Relaxed point defects in AcLaAl2O6 (Fm-3m)

Each is one defect in a periodic cell, named by the atoms that it adds and removes. Nearby atoms may have rearranged, and its site needn't be the most stable one. Unless it was free, the lattice is the bulk crystal's, which may come from another functional.

One interstitial H atom (AcAl2HLaO6, net moment 1 μB), relaxed in r2SCAN with the lattice free:
11
Lattice="-3.8853 -3.8818 0.0254 -3.8853 3.8818 0.0254 -3.8599 0 -3.8537" pbc="T T T"
La -7.789 -0.021 -3.695
O -9.576 -0.021 -1.985
O -7.718 -1.875 -1.932
Al -5.775 -1.901 -1.908
O -7.718 1.833 -1.932
Al -5.775 1.859 -1.908
O -5.744 -0.021 -1.847
H -3.154 -0.021 -1.76
O -1.918 -1.891 -0.01
Ac -7.785 -0.021 0.009
O -1.918 1.849 -0.01
